Crystal record: Cu2SeCl2 (Pmmm)

This crystal was derived from Cu2SBr2 (Pmmm; itself a randomly generated crystal) by replacing S by Se, then replacing Br by Cl.

How was it computed?
VASP relaxed the cell in rev-vdW-DF2, with PBE PAW potentials (Cl, Cu, Se), a 500 eV cutoff, Gaussian smearing of 0.1 eV.

Computing times, on virtual CPUs of a shared Intel Xeon server
Method | k-points | One run
rev-vdW-DF2 (VASP) | 10×10×4 | 3 min on 1 CPU
r2SCAN+D3(BJ) (VASP) | 10×10×4 | 2.3 min on 8 CPUs
One run is the wall time to compute the 5-atom cell from scratch, at fixed geometry with those k-points, plus any analysis of its bands, orbitals and charges, which differs between methods.

A machine-learned potential finds that this structure, once disturbed, distorts and gains at least 90 meV per atom. The density of states is a broadened average over interpolated bands, and can be 20% or more from the value at the Fermi level itself.

Where are the atoms?
The crystal is orthorhombic (Pmmm). Its primitive cell in fractional coordinates:
a, b, c = 3.499, 3.612, 9.169 Å; α, β, γ = 90°, 90°, 90°
Se 0.5 0.5 0.5
Cu 0 0.5 0.3187
Cu 0 0.5 0.6813
Cl 0 0 0.1792
Cl 0 0 0.8208

What is known of its stability?
At 0 K, local-orbital LDA in the program SIESTA finds almost no stiffness against one strain.

What does the calculation predict?
Method | Formation energy (eV/atom) | Volume per atom (Å³) | Density of states at E_F (states/eV per atom)
rev-vdW-DF2 | −0.342 | 23.18 | 0.79

It has no band gap in rev-vdW-DF2, and the states at the Fermi level are mainly Cu d and Cl p. Local-orbital LDA in the program SIESTA disagrees on the volume per atom, giving 21.48 Å³.